Relaxed structures: amorphous Si65Mg35 oxynitride with 50% N

A learned potential made each cell by melting and quenching, and DFT then relaxed it at 0 K.

A cell of the glass, with its volume free (Mg15N28O29Si28), relaxed in r2SCAN+rVV10:
100
Lattice="10.4905 0 0 0 10.4905 0 0 0 10.4905" pbc="T T T"
N 8.511 0.838 0.045
Si 5.445 2.899 0.034
O 7.495 6.37 0.063
O 5.876 1.274 0.161
N 9.672 8.141 0.165
O 1.657 6.483 0.456
Si 5.232 8.516 0.591
N 6.897 9.103 0.56
Si 8.071 7.804 0.697
Si 7.125 0.314 0.815
Mg 10.135 10.112 0.846
O 1.654 10.347 0.788
N 4.679 3.66 1.302
O 5.178 7.069 1.334
O 4.401 9.732 1.311
Si 0.735 2.635 1.403
Mg 6.168 5.299 1.399
N 10.202 4.034 1.526
Mg 8.557 2.415 1.772
Si 1.947 6.59 2.069
N 10.309 1.455 2.238
O 7.29 0.933 2.302
O 2.135 2.744 2.298
O 7.447 4.032 2.27
Si 3.49 3.693 2.405
N 8.243 7.566 2.381
Mg 2.705 9.799 2.383
O 2.699 7.907 2.488
N 0.377 6.483 2.75
O 10.21 9.351 2.729
N 2.958 5.353 2.822
Si 10.322 4.854 3.027
Si 9.793 7.783 3.008
Mg 4.517 7.086 3.201
Si 10.359 0.369 3.508
Si 7.324 4.557 3.841
N 6.516 6.079 3.892
Si 7.603 7.357 3.96
N 1.495 0.165 4.116
Mg 7.164 1.451 4.125
N 3.632 3.269 4.119
N 9.049 4.687 4.173
Mg 1.872 2.182 4.302
N 1.023 4.283 4.496
Si 2.724 4.804 4.486
N 9.278 7.595 4.643
N 4.342 8.527 4.629
N 9.16 0.703 4.734
O 7.015 8.736 4.702
N 6.487 3.39 4.767
O 5.741 0.549 4.982
Si 4.902 3.584 5.24
O 1.807 7.329 5.182
Si 5.606 9.447 5.285
Si 10.09 4.489 5.539
N 4.051 5.183 5.604
Si 0.178 7.453 5.708
Si 3.117 8.233 5.716
Si 1.269 10.234 5.774
Mg 8.566 9.334 5.977
Si 9.651 1.416 6.226
N 0.173 9.049 6.311
O 0.835 1.235 6.364
N 9.482 3.144 6.424
O 2.681 9.695 6.409
N 10.36 5.914 6.515
O 4.519 2.697 6.635
Mg 5.972 1.152 6.917
Si 4.447 6.048 7.018
N 5.803 9.547 6.997
N 3.649 7.523 7.195
N 8.841 0.548 7.476
O 5.912 6.778 7.517
O 6.98 2.555 7.718
Si 8.301 3.409 7.678
O 2.279 3.647 7.78
Si 9.284 6.194 7.837
O 8.792 7.718 7.77
Si 5.221 8.289 7.896
Si 3.814 3.394 7.983
N 8.143 5.015 8.032
O 4.569 4.885 8.196
Mg 10.052 9.121 8.296
Mg 2.735 8.897 8.511
Mg 0.788 3.757 8.933
Mg 6.463 5.49 8.94
O 1.112 8.035 8.896
O 2.76 0.344 8.972
Si 9.162 1.153 9.044
O 9.334 2.855 8.991
O 0.148 0.305 9.255
O 4.409 2.567 9.256
O 10.249 5.793 9.283
N 4.685 8.634 9.45
Mg 4.336 0.215 10.045
Si 1.585 0.822 9.964
Si 0.443 7.161 10.063
O 6.664 3.931 10.197
N 1.291 2.419 10.327
Mg 8.713 4.714 10.402

A cell of the glass, with its volume free (Mg15N28O27Si27), relaxed in r2SCAN+rVV10:
97
Lattice="10.3615 0 0 0 10.3615 0 0 0 10.3615" pbc="T T T"
O 2.243 6.407 0.053
Mg 0.281 6.814 0.135
N 9.52 2.387 0.176
Si 0.226 1.063 0.369
O 5.847 9.909 0.387
O 9.686 10.088 0.554
Mg 8.952 4.195 0.93
O 1.986 9.461 0.934
Si 6.182 1.085 0.985
Mg 4.076 9.232 1.019
O 6.888 6.426 1.213
Mg 8.059 9.385 1.197
Mg 1.622 3.462 1.423
O 4.782 1.766 1.511
O 0.276 4.89 1.641
Mg 3.178 5.907 1.653
N 0.912 1.584 1.865
N 0.364 7.504 2.167
N 7.246 0.756 2.293
Si 1.653 8.604 2.333
Mg 9.188 1.722 2.393
N 3.178 7.859 2.371
N 3.351 3.996 2.52
O 8.246 3.563 2.662
Si 6.915 7.094 2.767
Si 4.134 2.504 2.856
Si 0.349 5.96 2.875
O 5.537 7.953 2.927
N 7.982 8.398 2.986
Si 1.523 1.008 3.372
O 3.117 1.346 3.397
O 1.793 5.707 3.585
N 1.373 9.663 3.643
Si 4.136 7.645 3.705
Si 7.524 9.937 3.661
N 6.809 5.728 3.797
Mg 9.864 8.568 3.848
Mg 7.011 2.148 3.946
Si 8.12 4.637 3.936
N 9.065 0.243 4.028
O 5.229 2.699 4.028
N 9.488 5.684 4.036
Si 3.071 4.785 4.082
N 4.199 6.08 4.359
N 0.696 1.97 4.658
O 4.052 8.675 5.005
N 6.497 10.142 4.978
N 7.786 3.626 5.19
Si 5.732 5.921 5.18
Si 9.823 0.965 5.32
N 2.895 3.726 5.343
O 0.432 7.463 5.451
Mg 1.859 8.944 5.611
Si 10.06 6.009 5.661
Si 1.379 3.196 5.817
Si 5.536 8.995 5.786
Mg 4.742 3.093 5.904
N 6.303 7.413 5.888
O 0.444 4.585 5.997
O 8.64 1.562 6.277
N 5.559 4.888 6.487
O 0.135 10.311 6.485
Si 7.911 3.004 6.68
Mg 7.329 0.197 6.933
N 8.86 6.072 6.977
Si 7.465 7.145 7.148
N 2.576 10.112 7.1
O 6.438 2.3 7.25
N 1.321 2.392 7.289
N 5.384 9.617 7.379
Si 1.265 0.742 7.457
O 7.98 8.652 7.525
Si 5.184 5.363 8.044
Si 3.981 10.308 7.997
N 8.621 3.49 8.16
Si 9.402 5.062 8.343
O 3.549 5.688 8.272
O 8.391 0.641 8.625
N 4.267 1.538 8.566
O 0.71 5.323 8.571
N 6.413 6.606 8.619
Si 5.637 2.462 8.782
Mg 2.513 2.4 8.901
Mg 9.325 9.287 8.92
O 5.357 4.051 9.012
Mg 6.338 8.895 9.012
Si 2.249 5.318 9.217
O 0.705 8.332 9.198
N 1.214 0.633 9.29
Si 8.387 2.115 9.327
O 3.486 9.319 9.386
Si 1.827 9.399 9.648
N 8.869 5.678 9.866
N 6.765 2.087 10.039
O 2.389 3.897 10.005
Si 7.493 6.623 10.046
O 7.937 8.208 10.05

A cell of the glass, with its volume free (Mg15N28O29Si28), relaxed in r2SCAN+rVV10:
100
Lattice="10.6158 0 0 0 10.6158 0 0 0 10.6158" pbc="T T T"
N 0.855 3.977 0.203
Si 0.18 5.622 0.242
N 4.332 7.884 0.166
Si 4.026 2.302 0.298
O 1.484 9.744 0.455
Mg 5.101 9.782 0.506
N 9.455 10.375 0.46
O 8.014 7.312 0.703
Mg 7.858 9.204 0.689
Mg 8.867 1.787 1.234
O 4.146 5.427 1.173
O 2.674 2.215 1.266
Si 0.273 10.514 1.404
Si 1.148 2.899 1.465
O 4.946 2.855 1.518
Si 4.239 7.037 1.62
N 0.236 1.544 1.791
N 10.442 6.291 1.802
Si 4.989 4.391 2.155
N 6.497 9.746 2.249
N 6.586 4.708 2.323
Mg 7.827 6.274 2.333
N 7.219 1.824 2.421
O 5.739 7.18 2.395
Mg 1.014 7.759 2.646
N 9.095 3.807 2.678
Si 10.328 5.012 2.834
O 0.407 9.647 2.793
Si 7.416 3.413 2.92
N 1.175 3.998 2.935
N 3.077 7.286 2.87
Mg 3.672 2.281 3.095
Si 6.475 0.58 3.175
Si 6.208 8.438 3.323
O 4.061 4.168 3.475
O 4.737 0.712 3.589
Mg 2.649 5.44 4.009
O 7.567 7.913 4.123
O 2.146 1.779 4.174
Mg 1.054 0.126 4.33
Si 1.214 3.072 4.379
N 9.679 5.479 4.435
Si 3.393 7.956 4.43
N 4.955 8.749 4.395
Si 9.072 3.872 4.486
O 7.519 3.476 4.639
O 1.073 7.062 4.552
O 6.996 0.396 4.749
Si 4.184 10.221 4.746
N 2.645 9.494 4.932
N 10.251 2.735 4.959
O 1.896 4.141 5.458
Si 10.453 6.619 5.508
O 3.435 6.716 5.558
Si 7.859 7.782 5.822
O 4.78 0.185 6.166
N 9.591 7.994 6.186
Si 6.448 10.601 6.212
O 7.481 6.323 6.262
N 0.746 0.764 6.493
Si 10.218 2.049 6.493
N 7.03 9.065 6.653
O 4.982 4.927 6.761
O 0.257 5.715 6.81
Mg 1.825 9.538 6.826
O 8.671 2.127 6.938
Si 1.374 4.554 7.017
Si 3.914 6.091 7.08
Mg 6.712 5.184 7.523
N 0.567 3.116 7.629
N 6.623 0.666 7.817
Si 1.492 1.622 7.849
O 3.096 1.829 7.792
Mg 4.325 3.481 7.891
N 2.68 5.126 7.874
Si 9.816 8.504 7.902
N 4.371 7.307 8.141
Si 7.592 2.08 8.217
O 6.582 3.325 8.172
Si 7.318 9.682 8.268
N 9.008 10.007 8.328
Mg 4.439 0.436 8.394
N 0.81 8.657 8.416
O 8.766 7.561 8.719
O 2.916 9.853 8.697
N 0.713 0.85 9.217
Mg 2.629 7.616 9.249
O 6.626 6.317 9.347
Mg 10.016 3.516 9.402
Si 5.441 7.597 9.417
Si 1.448 9.931 9.435
Si 9.598 0.491 9.519
N 8.649 1.935 9.583
N 6.385 9.09 9.562
O 3.92 3.417 9.796
Si 8.228 6.56 9.891
Mg 2.618 4.831 10.005
N 9.347 5.328 9.966
O 1.499 6.442 10.304
O 4.522 0.868 10.394

A cell of the glass, with its volume free (Mg15N28O27Si27), relaxed in r2SCAN+rVV10:
97
Lattice="10.3615 0 0 0 10.3615 0 0 0 10.3615" pbc="T T T"
Mg 9.173 3.384 0.079
Mg 6.183 4.617 0.092
N 8.667 7.838 0.122
N 1.817 4.09 0.229
O 4.962 7.621 0.437
O 7.809 0.514 0.646
Mg 6.946 8.93 0.566
O 4.216 5.119 0.974
O 1.679 7.003 1.068
N 0.055 2.402 1.284
Si 1.549 8.628 1.347
Mg 4.356 0.522 1.441
Si 1.444 3.172 1.616
O 3.144 9.122 1.7
Si 4.535 8.088 1.913
Mg 9.062 1.256 2.083
O 2.812 2.301 2.138
N 6.559 5.051 2.104
Mg 9.172 7.229 2.138
N 5.748 9.23 2.237
Si 4.959 5.327 2.467
N 0.406 8.71 2.536
Mg 2.348 6.187 2.666
O 5.184 1.821 2.836
O 1.469 4.406 2.797
N 4.253 6.787 3.035
N 9.199 5.317 3.05
Si 7.714 4.479 3.208
N 7.9 2.731 3.276
Si 3.809 2.61 3.413
O 4.21 4.206 3.451
N 8.338 8.445 3.621
Si 6.784 9.133 3.551
O 9.768 0.554 3.804
Si 6.568 1.841 3.799
Si 0.261 4.926 3.813
Si 9.863 9.305 3.795
O 7.009 0.312 4.013
O 1.058 6.393 4.181
O 5.988 8.263 4.734
Mg 9.382 2.197 4.8
O 7.122 4.797 4.764
N 3.305 1.947 4.86
O 0.31 3.788 4.991
N 6.016 2.297 5.361
Mg 4.223 6.577 5.361
N 10.32 8.707 5.495
Si 1.195 7.36 5.596
Mg 8.401 7.702 5.655
N 2.746 8.016 5.715
Si 4.56 1.454 5.924
Mg 2.088 3.224 5.876
Si 6.914 3.674 5.961
Si 5.741 8.816 6.243
N 4.547 10.064 6.297
O 9.598 0.948 6.486
N 8.437 3.216 6.549
N 3.435 4.856 6.507
O 7.29 9.392 6.543
N 0.886 6.188 6.725
Si 3.024 9.27 6.775
Si 10.354 9.853 6.842
Mg 9.749 4.82 6.996
N 5.464 7.333 7.071
N 6.072 4.55 7.158
N 1.585 10.12 7.341
N 4.325 2.219 7.403
Si 2.093 5.319 7.448
N 8.281 6.465 7.352
Si 4.516 3.94 7.481
Si 8.832 1.984 7.582
Si 6.619 6.13 7.594
O 1.308 3.846 7.693
Si 7.69 9.765 8.091
N 9.354 9.477 8.227
O 7.523 1.092 8.304
O 3.352 9.02 8.473
O 9.733 2.312 8.833
O 10.36 7.167 8.907
O 2.68 5.859 8.967
Mg 4.932 7.99 8.98
O 6.587 9.126 9.018
Si 2.138 10.088 9.037
Si 4.161 1.936 9.111
N 4.338 3.756 9.223
Si 8.64 6.538 9.157
Mg 1.204 2.594 9.302
O 6.801 6.115 9.275
N 2.679 1.221 9.538
Si 9.969 8.59 9.592
O 9.308 5.139 9.716
N 5.291 1.148 10.079
Si 6.911 1.478 10.065
Si 3.257 4.715 10.086
Mg 0.842 5.86 10.076
O 7.296 3.03 10.174
N 1.052 9.349 10.178

A cell of the glass, with its volume free (Mg14N28O28Si28), relaxed in r2SCAN+rVV10:
98
Lattice="10.4301 0 0 0 10.4301 0 0 0 10.4301" pbc="T T T"
N 1.978 4.805 0.018
N 2.608 2.099 0.147
Mg 10.425 5.243 0.117
O 8.824 6.52 0.12
Mg 5.554 8.044 0.096
Mg 8.904 8.596 0.295
Si 2.517 6.381 0.381
N 8.419 0.28 0.469
N 4.166 6.602 0.791
Mg 4.14 0.756 1.314
O 1.012 6.604 1.326
O 7.163 8.356 1.36
O 0.104 2.821 1.452
Si 6.639 2.769 1.541
Si 1.641 2.221 1.568
N 5.464 4.13 1.568
O 6.036 1.266 1.74
O 1.55 0.602 1.82
Si 4.827 5.717 2.128
N 10.311 8.92 2.205
Mg 7.518 10.313 2.215
N 8.003 3.08 2.441
Si 0.143 7.32 2.62
Si 9.55 2.57 2.755
O 2.293 3.04 2.775
O 6.313 6.372 2.789
Si 7.492 7.645 2.807
Si 0.58 10.231 2.876
Mg 7.8 5.023 3.044
N 8.976 6.719 3.049
O 3.531 8.5 3.182
O 3.821 0.815 3.268
N 3.619 5.682 3.264
Mg 1.763 4.789 3.465
N 10.025 1.071 3.588
O 10.093 3.785 3.849
N 7.299 9.008 3.814
N 1.231 6.862 3.901
Si 2.957 7.089 3.865
Si 3.335 9.907 3.95
O 1.678 9.95 4.212
Mg 3.12 2.466 4.438
O 7.783 4.642 4.942
Si 9.176 3.904 5.249
Si 10.383 1.301 5.293
O 2.608 4.363 5.336
Mg 10.284 6.956 5.374
Si 7.274 9.22 5.444
N 3.523 7.159 5.525
N 4.053 9.843 5.548
O 1.405 1.985 5.571
O 4.509 2.127 5.76
N 9.081 2.284 5.816
N 6.817 0.463 5.909
Si 5.115 0.692 6.143
Si 3.409 5.561 6.136
O 0.018 0.002 6.335
N 10.103 4.872 6.302
N 6.172 8.101 6.313
Si 4.491 8.301 6.301
Mg 1.965 9.805 6.424
Mg 6.706 5.046 6.455
N 8.569 8.575 6.472
O 4.834 5.011 6.577
Mg 1.372 3.681 6.665
Si 7.739 1.713 6.752
N 0.898 8.06 6.965
N 6.922 3.146 7.322
Si 9.983 9.098 7.315
Mg 4.874 3.19 7.385
O 2.377 5.726 7.43
Si 7.371 7.85 7.553
O 4.942 0.651 7.8
Si 9.447 5.278 7.777
N 7.957 6.215 7.78
O 3.971 8.609 7.84
Si 1.49 6.95 8.12
O 2.048 2.871 8.324
O 2.488 0.181 8.431
N 8.24 1.334 8.387
O 0.176 6.064 8.616
Si 4.074 10.001 8.742
Si 7.748 2.94 8.846
N 9.735 9.336 8.915
O 6.906 8.286 9.014
N 8.847 4.283 9.106
Si 1.774 1.454 9.193
N 4.37 3.855 9.183
O 0.227 1.352 9.434
Si 9.27 0.423 9.489
Si 7.882 5.793 9.5
O 2.177 7.398 9.519
Si 2.837 3.644 9.695
O 6.35 5.586 9.876
Mg 6.568 0.59 10.037
N 6.723 2.879 10.205
N 4.728 9.971 10.242
Si 5.548 4.194 10.268

A cell of the glass, with its volume free (Mg15N28O29Si28), relaxed in r2SCAN+rVV10:
100
Lattice="10.5609 0 0 0 10.5609 0 0 0 10.5609" pbc="T T T"
O 1.194 0.416 0.111
Si 7.073 10.022 0.066
Si 4.602 1.06 0.201
Si 2.615 10.242 0.215
O 2.616 8.619 0.319
Mg 3.816 4.226 0.418
N 3.715 6.276 0.405
O 6.151 0.704 0.552
N 9.683 1.932 0.751
Mg 7.27 4.654 0.806
Mg 9.943 10.367 0.768
Si 0.783 5.026 1.003
O 1.949 3.863 1.167
Si 8.201 7.518 1.213
Mg 1.276 2.025 1.304
Si 2.689 7.256 1.263
N 3.514 0.532 1.444
N 7.774 9.288 1.495
O 9.884 4.549 1.578
O 6.896 6.547 1.556
O 5.445 4.207 1.74
N 1.168 6.593 1.672
Mg 5.09 6.112 1.936
Si 9.325 3.05 1.987
O 0.388 9.251 1.997
N 7.732 3.241 2.291
N 9.142 7.117 2.536
Si 0.1 7.707 2.486
O 3.39 7.761 2.699
Si 6.158 3.18 2.858
Si 4.293 0.495 2.997
O 5.058 1.969 2.995
O 0.076 2.628 2.97
Si 7.095 9.691 3.216
N 5.422 9.885 3.399
O 7.827 0.53 3.719
Mg 7.563 6.614 3.773
Mg 1.225 9.963 3.791
N 4.989 5.965 3.936
O 2.956 0.478 3.98
O 0.7 8.038 4.019
Si 3.769 7.05 4.128
N 6.314 3.733 4.511
N 7.497 8.576 4.479
Si 0.008 2.183 4.558
N 10.422 0.516 4.675
O 2.432 6.278 4.701
Si 8.786 0.78 5.013
N 8.961 2.563 5.146
Si 5.069 4.747 5.158
O 1.296 2.738 5.288
Si 1.114 7.111 5.275
O 3.925 8.139 5.311
Si 7.734 3.714 5.399
O 8.211 5.361 5.386
Mg 2.949 1.671 5.52
Mg 1.802 4.548 5.476
Mg 5.404 9.427 5.5
N 3.769 3.772 5.702
N 0.219 5.802 5.69
Si 7.919 8.827 6.093
O 5.577 5.663 6.439
Si 9.337 6.02 6.439
N 1.487 8.314 6.466
N 8.317 10.538 6.476
N 9.176 7.773 6.774
Si 3.218 8.479 6.817
N 3.785 10.076 6.821
O 7.306 3.515 7.002
O 6.609 8.534 6.988
Si 3.374 3.639 7.363
O 1.889 4.363 7.523
Si 0.097 8.439 7.473
O 3.068 1.996 7.593
Si 4.916 5.949 7.9
N 3.68 7.229 7.922
Si 9.062 0.418 7.984
Si 4.115 0.649 8
O 5.559 1.329 7.992
N 9.206 5.195 7.995
O 10.353 9.926 8.072
Si 8.376 3.674 8.203
N 9.453 2.175 8.324
Mg 0.496 3.558 8.519
N 4.286 4.462 8.503
O 0.427 7.316 8.639
Mg 7.303 7.713 8.674
Mg 2.232 6.012 8.85
Mg 5.747 3.017 8.866
O 6.007 6.374 9.002
Si 9.906 6.222 9.358
N 3.777 0.089 9.582
N 8.306 0.268 9.604
N 7.652 3.373 9.722
Mg 4.624 7.801 9.766
O 6.251 8.905 9.848
N 0.543 5.124 9.888
Si 8.678 1.973 9.979
N 8.742 7.129 10.173
O 4.537 2.585 10.37
